Relaxed structures from a DFT study of BBB adsorbed on Ir(211)

They can include metastable forms and reference structures, such as a clean host or a free molecule. Learned potentials proposed many of the starting structures, and made any amorphous part.

A slab (B3Ir72), relaxed in rev-vdW-DF2 with the first 36 atoms held:
75
Lattice="10.5678 0 0 -2.1136 10.3543 0 0 0 22.5" pbc="T T F"
Ir 9.511 0.863 6
Ir 7.397 2.589 6
Ir 5.284 4.314 6
Ir 3.17 6.04 6
Ir 1.057 7.766 6
Ir -1.057 9.492 6
Ir 3.523 0 6.788
Ir 1.409 1.726 6.788
Ir -0.705 3.451 6.788
Ir 7.75 5.177 6.788
Ir 5.636 6.903 6.788
Ir 3.523 8.629 6.788
Ir 5.988 0.863 7.575
Ir 3.875 2.589 7.575
Ir 1.761 4.314 7.575
Ir -0.352 6.04 7.575
Ir 8.102 7.766 7.575
Ir 5.988 9.492 7.575
Ir 0 0 8.363
Ir 8.454 1.726 8.363
Ir 6.341 3.451 8.363
Ir 4.227 5.177 8.363
Ir 2.114 6.903 8.363
Ir 0 8.629 8.363
Ir 2.466 0.863 9.151
Ir 0.352 2.589 9.151
Ir 8.806 4.314 9.151
Ir 6.693 6.04 9.151
Ir 4.579 7.766 9.151
Ir 2.466 9.492 9.151
Ir 7.045 0 9.938
Ir 4.932 1.726 9.938
Ir 2.818 3.451 9.938
Ir 0.705 5.177 9.938
Ir -1.409 6.903 9.938
Ir 7.045 8.629 9.938
Ir 9.495 0.838 10.698
Ir 7.386 2.571 10.719
Ir 5.268 4.296 10.722
Ir 3.163 6.026 10.72
Ir 1.047 7.742 10.71
Ir -1.071 9.471 10.702
Ir 9.864 3.423 11.442
Ir 1.385 1.687 11.463
Ir 7.739 5.164 11.482
Ir 5.645 6.864 11.506
Ir 3.508 8.601 11.458
Ir 1.381 10.322 11.461
Ir -0.356 6.025 12.232
Ir 5.973 9.49 12.237
Ir 5.979 0.876 12.256
Ir 3.876 2.6 12.255
Ir 1.776 4.333 12.268
Ir 8.105 7.748 12.257
Ir 8.467 1.653 13.119
Ir 6.334 3.464 13.127
Ir 4.239 5.191 13.129
Ir 0.071 8.628 13.11
Ir 0.005 0.03 13.16
Ir 2.107 6.901 13.166
Ir 2.493 0.896 13.796
Ir 0.347 2.574 13.771
Ir 8.769 4.171 13.753
Ir 4.534 7.754 13.77
Ir 2.485 9.505 13.801
Ir 6.837 6.03 13.942
B -1.653 8.663 14.299
Ir 4.872 1.691 14.506
Ir 2.736 3.399 14.508
Ir 0.655 5.103 14.524
Ir 4.85 10.326 14.517
Ir 6.854 8.683 14.614
B 8.913 5.749 14.95
B 8.085 7.239 15.294
Ir -0.438 7.299 15.367

A slab (B3Ir72), relaxed in rev-vdW-DF2 with the first 36 atoms held:
75
Lattice="10.5678 0 0 -2.1136 10.3543 0 0 0 22.5" pbc="T T F"
Ir 9.511 0.863 6
Ir 7.397 2.589 6
Ir 5.284 4.314 6
Ir 3.17 6.04 6
Ir 1.057 7.766 6
Ir -1.057 9.492 6
Ir 3.523 0 6.788
Ir 1.409 1.726 6.788
Ir -0.705 3.451 6.788
Ir 7.75 5.177 6.788
Ir 5.636 6.903 6.788
Ir 3.523 8.629 6.788
Ir 5.988 0.863 7.575
Ir 3.875 2.589 7.575
Ir 1.761 4.314 7.575
Ir -0.352 6.04 7.575
Ir 8.102 7.766 7.575
Ir 5.988 9.492 7.575
Ir 0 0 8.363
Ir 8.454 1.726 8.363
Ir 6.341 3.451 8.363
Ir 4.227 5.177 8.363
Ir 2.114 6.903 8.363
Ir 0 8.629 8.363
Ir 2.466 0.863 9.151
Ir 0.352 2.589 9.151
Ir 8.806 4.314 9.151
Ir 6.693 6.04 9.151
Ir 4.579 7.766 9.151
Ir 2.466 9.492 9.151
Ir 7.045 0 9.938
Ir 4.932 1.726 9.938
Ir 2.818 3.451 9.938
Ir 0.705 5.177 9.938
Ir -1.409 6.903 9.938
Ir 7.045 8.629 9.938
Ir 9.493 0.839 10.721
Ir 7.39 2.564 10.702
Ir 5.281 4.288 10.701
Ir 3.145 6.032 10.701
Ir 1.034 7.754 10.702
Ir -1.077 9.469 10.721
Ir 1.383 1.694 11.469
Ir 9.848 3.426 11.46
Ir 7.727 5.145 11.464
Ir 5.603 6.862 11.465
Ir 3.495 8.6 11.464
Ir 1.387 10.334 11.46
Ir 3.869 2.581 12.234
Ir 1.755 4.307 12.233
Ir 5.99 0.875 12.262
Ir -0.341 6.044 12.262
Ir 8.103 7.763 12.263
Ir 5.985 9.492 12.263
Ir 0.008 0.01 13.135
Ir 8.457 1.736 13.14
Ir 4.25 5.205 13.117
Ir 0.009 8.634 13.14
Ir 6.357 3.473 13.194
Ir 2.131 6.923 13.194
Ir 2.47 0.837 13.788
Ir 0.326 2.587 13.788
Ir 8.791 4.293 13.781
Ir 6.735 6.069 13.816
Ir 4.599 7.812 13.816
Ir 2.449 9.473 13.781
Ir 4.904 1.671 14.518
Ir 2.779 3.404 14.519
Ir 0.657 5.14 14.518
Ir 9.137 6.836 14.506
Ir 7.016 8.593 14.509
Ir 4.87 10.32 14.506
B 5.053 3.777 14.868
B 2.689 5.705 14.869
B 4.086 5.005 15.341

A slab (B3Ir72), relaxed in rev-vdW-DF2 with the first 36 atoms held:
75
Lattice="10.5678 0 0 -2.1136 10.3543 0 0 0 22.5" pbc="T T F"
Ir 9.511 0.863 6
Ir 7.397 2.589 6
Ir 5.284 4.314 6
Ir 3.17 6.04 6
Ir 1.057 7.766 6
Ir -1.057 9.492 6
Ir 3.523 0 6.788
Ir 1.409 1.726 6.788
Ir -0.705 3.451 6.788
Ir 7.75 5.177 6.788
Ir 5.636 6.903 6.788
Ir 3.523 8.629 6.788
Ir 5.988 0.863 7.575
Ir 3.875 2.589 7.575
Ir 1.761 4.314 7.575
Ir -0.352 6.04 7.575
Ir 8.102 7.766 7.575
Ir 5.988 9.492 7.575
Ir 0 0 8.363
Ir 8.454 1.726 8.363
Ir 6.341 3.451 8.363
Ir 4.227 5.177 8.363
Ir 2.114 6.903 8.363
Ir 0 8.629 8.363
Ir 2.466 0.863 9.151
Ir 0.352 2.589 9.151
Ir 8.806 4.314 9.151
Ir 6.693 6.04 9.151
Ir 4.579 7.766 9.151
Ir 2.466 9.492 9.151
Ir 7.045 0 9.938
Ir 4.932 1.726 9.938
Ir 2.818 3.451 9.938
Ir 0.705 5.177 9.938
Ir -1.409 6.903 9.938
Ir 7.045 8.629 9.938
Ir 9.508 0.832 10.694
Ir 7.41 2.56 10.664
Ir 5.253 4.322 10.664
Ir 3.14 6.031 10.694
Ir 1.04 7.75 10.722
Ir -1.069 9.472 10.722
Ir 1.393 1.703 11.469
Ir 9.839 3.424 11.487
Ir 7.73 5.153 11.457
Ir 5.614 6.874 11.486
Ir 3.504 8.609 11.469
Ir 1.385 10.325 11.469
Ir 5.979 0.854 12.233
Ir 3.867 2.577 12.233
Ir 1.772 4.329 12.274
Ir -0.369 6.024 12.274
Ir 8.089 7.746 12.274
Ir 6 9.505 12.274
Ir 6.323 3.431 12.954
Ir 8.51 1.716 13.141
Ir 4.207 5.229 13.139
Ir 0.022 0.006 13.153
Ir 2.115 6.926 13.154
Ir 0.001 8.629 13.158
Ir 2.481 0.867 13.796
Ir 0.378 2.584 13.797
Ir 4.569 7.789 13.797
Ir 2.466 9.508 13.797
Ir 8.785 4.278 13.95
Ir 6.661 6.01 13.947
Ir 7.02 0.011 14.529
Ir 2.836 3.43 14.529
Ir 0.659 5.106 14.513
Ir 9.128 6.865 14.528
Ir 6.983 8.57 14.513
Ir 5.003 1.812 14.589
B 7.211 2.261 14.706
B 4.999 4.067 14.706
B 6.808 4.028 14.945

A slab (B3Ir72), relaxed in rev-vdW-DF2 with the first 36 atoms held:
75
Lattice="10.5678 0 0 -2.1136 10.3543 0 0 0 22.5" pbc="T T F"
Ir 9.511 0.863 6
Ir 7.397 2.589 6
Ir 5.284 4.314 6
Ir 3.17 6.04 6
Ir 1.057 7.766 6
Ir -1.057 9.492 6
Ir 3.523 0 6.788
Ir 1.409 1.726 6.788
Ir -0.705 3.451 6.788
Ir 7.75 5.177 6.788
Ir 5.636 6.903 6.788
Ir 3.523 8.629 6.788
Ir 5.988 0.863 7.575
Ir 3.875 2.589 7.575
Ir 1.761 4.314 7.575
Ir -0.352 6.04 7.575
Ir 8.102 7.766 7.575
Ir 5.988 9.492 7.575
Ir 0 0 8.363
Ir 8.454 1.726 8.363
Ir 6.341 3.451 8.363
Ir 4.227 5.177 8.363
Ir 2.114 6.903 8.363
Ir 0 8.629 8.363
Ir 2.466 0.863 9.151
Ir 0.352 2.589 9.151
Ir 8.806 4.314 9.151
Ir 6.693 6.04 9.151
Ir 4.579 7.766 9.151
Ir 2.466 9.492 9.151
Ir 7.045 0 9.938
Ir 4.932 1.726 9.938
Ir 2.818 3.451 9.938
Ir 0.705 5.177 9.938
Ir -1.409 6.903 9.938
Ir 7.045 8.629 9.938
Ir 9.49 0.846 10.709
Ir 7.378 2.57 10.727
Ir 5.273 4.299 10.72
Ir 3.159 6.016 10.712
Ir 1.056 7.748 10.704
Ir -1.068 9.477 10.711
Ir 1.375 1.698 11.446
Ir 9.839 3.436 11.447
Ir 3.515 8.602 11.448
Ir 7.734 5.157 11.456
Ir 5.618 6.877 11.463
Ir 1.39 10.329 11.464
Ir 1.768 4.317 12.247
Ir 8.098 7.76 12.235
Ir 5.98 0.858 12.281
Ir 3.904 2.594 12.263
Ir -0.352 6.051 12.256
Ir 5.993 9.491 12.268
Ir 8.444 1.726 13.147
Ir 6.342 3.46 13.144
Ir 2.111 6.89 13.12
Ir 0 8.623 13.146
Ir 10.562 0.022 13.156
Ir 4.237 5.181 13.159
Ir 2.39 0.972 13.827
Ir 0.32 2.602 13.777
Ir 8.784 4.266 13.769
Ir 6.681 6.043 13.79
Ir 4.549 7.737 13.779
Ir 2.492 9.415 13.863
Ir 2.743 3.476 14.512
Ir 0.629 5.118 14.492
Ir 9.111 6.822 14.532
Ir 7.055 8.598 14.538
Ir 4.936 10.262 14.515
Ir 4.853 1.615 14.566
B -1.408 8.966 14.878
B 0.138 9.617 15.156
B 3.634 0.165 15.414
